Relaxed point defects in Y2GaSi (Amm2)

Each is one defect in a periodic cell, named by the atoms that it adds and removes. Nearby atoms may have rearranged, and its site needn't be the most stable one. Unless it was free, the lattice is the bulk crystal's, which may come from another functional.

One Y vacancy (Ga12Si12Y23, net moment 1.6 μB), relaxed in r2SCAN:
47
Lattice="3.9449 -8.5958 0 0 4.2979 -10.7505 7.8897 4.2979 10.7505" pbc="T T T"
Ga 3.979 -2.191 -8.456
Y 1.992 -0.041 -7.735
Y 3.96 -6.421 -5.39
Y 3.958 -2.188 -5.388
Y 3.929 2.187 -5.385
Y 3.929 6.418 -5.395
Si 1.98 0.013 -4.684
Si 5.905 -0.015 -4.686
Si 5.918 -4.299 -4.57
Ga 3.942 0.001 -3.08
Ga 7.887 -0.006 -3.093
Ga 3.934 -4.301 -3.046
Ga 3.956 4.302 -3.046
Y 5.922 2.136 -2.351
Y 1.967 -2.138 -2.34
Y 5.912 -2.136 -2.347
Y 1.976 2.141 -2.335
Y 5.926 6.458 -2.349
Y 3.935 -4.297 -0.011
Y 0.047 -0.002 0.039
Y 3.901 0.006 0.036
Y 7.888 -0.002 -0.022
Y 3.952 4.304 -0.011
Y 7.894 4.293 -0.014
Si 5.921 -6.393 0.695
Si 1.968 -2.197 0.697
Si 5.901 -2.139 0.714
Si 9.88 -2.15 0.714
Si 9.875 2.137 0.714
Si 5.903 2.151 0.714
Ga 7.893 -2.151 2.283
Ga 3.911 -2.101 2.296
Ga 3.917 2.115 2.304
Ga 7.886 2.156 2.283
Ga 7.917 6.484 2.306
Y 5.897 -4.256 3.012
Y 5.97 0.001 3.019
Y 9.809 0.003 3.019
Y 5.918 4.298 3.032
Y 7.89 -2.15 5.362
Y 7.891 2.149 5.366
Si 9.866 -4.298 6.082
Si 5.906 0 6.088
Si 9.872 -0.001 6.09
Ga 7.888 0.001 7.664
Ga 7.894 4.305 7.673
Y 9.852 -2.163 8.4

One Ga vacancy (Ga11Si12Y24, net moment 1.4 μB), relaxed in r2SCAN:
47
Lattice="3.9449 -8.5958 0 0 4.2979 -10.7505 7.8897 4.2979 10.7505" pbc="T T T"
Ga 3.944 -2.143 -8.428
Y 1.969 0 -7.706
Y 1.977 4.301 -7.714
Y 3.944 2.141 -5.374
Y 3.951 -6.376 -5.346
Y 3.939 -2.218 -5.348
Si 5.968 -4.297 -4.685
Si 1.972 0 -4.664
Si 5.914 -0.012 -4.653
Ga 3.937 -0.061 -3.062
Ga 7.89 0.001 -3.064
Ga 3.982 4.297 -3.086
Y 1.945 -2.192 -2.352
Y 5.929 -2.21 -2.354
Y 2 2.192 -2.351
Y 5.908 2.127 -2.342
Y 5.926 6.469 -2.342
Y 3.951 -8.583 -0.01
Y 3.945 -4.301 0.043
Y 7.886 -4.297 -0.004
Y 3.936 -0.012 -0.014
Y 7.894 -0.001 -0.009
Y 7.895 4.297 0
Si 5.923 -6.444 0.724
Si 1.964 -2.153 0.724
Si 5.921 -2.155 0.718
Si 9.866 -2.147 0.722
Si 5.916 2.145 0.716
Si 9.859 2.154 0.726
Ga 3.946 -2.153 2.31
Ga 7.89 -2.148 2.305
Ga 3.949 2.15 2.306
Ga 7.886 2.151 2.307
Ga 7.889 6.449 2.32
Y 5.918 -4.304 3.042
Y 5.917 0 3.013
Y 9.857 0.001 3.038
Y 5.919 4.304 3.038
Y 7.887 -2.146 5.374
Y 3.95 2.147 5.372
Y 7.891 2.157 5.376
Si 9.865 -4.286 6.098
Si 5.918 0 6.112
Si 9.811 0 6.068
Ga 7.853 0.002 7.666
Ga 7.897 4.36 7.69
Y 9.849 -2.088 8.401

One Si vacancy (Ga12Si11Y24, net moment 0.9 μB), relaxed in r2SCAN:
47
Lattice="3.9449 -8.5958 0 0 4.2979 -10.7505 7.8897 4.2979 10.7505" pbc="T T T"
Ga 3.936 -2.152 -8.456
Y 1.97 4.301 -7.787
Y 1.975 0.009 -7.721
Y 3.898 -2.142 -5.383
Y 3.993 2.143 -5.383
Si 1.972 0.044 -4.673
Si 5.917 -0.045 -4.673
Ga 3.923 -4.301 -3.086
Ga 3.945 0.002 -3.071
Ga 7.886 0.008 -3.075
Ga 3.969 4.301 -3.085
Y 1.978 -2.146 -2.353
Y 5.913 2.144 -2.352
Y 5.917 6.445 -2.355
Y 5.913 -2.174 -2.344
Y 1.978 2.174 -2.341
Y 3.94 -4.299 -0.022
Y 3.951 -0.001 -0.023
Y 7.888 -0.004 -0.016
Y 3.95 4.298 -0.021
Y 7.888 4.298 -0.011
Si 5.916 -6.453 0.706
Si 5.919 -2.152 0.704
Si 9.86 -2.151 0.71
Si 1.972 -2.144 0.711
Si 5.921 2.147 0.709
Si 9.857 2.149 0.708
Ga 7.886 -2.151 2.3
Ga 3.951 -2.144 2.296
Ga 3.95 2.144 2.294
Ga 7.892 2.151 2.302
Ga 7.885 6.455 2.295
Y 5.913 -4.309 3.028
Y 5.911 0 3.02
Y 9.869 0 3.021
Y 5.917 4.298 3.023
Y 7.887 -2.155 5.359
Y 11.795 -2.142 5.366
Y 3.985 2.142 5.364
Y 7.895 2.155 5.359
Si 9.863 -4.299 6.081
Si 5.923 -0.002 6.073
Si 9.858 0.002 6.075
Ga 7.89 -0.001 7.662
Ga 7.894 4.291 7.675
Y 9.862 -2.148 8.397
Y 11.829 -4.294 10.727
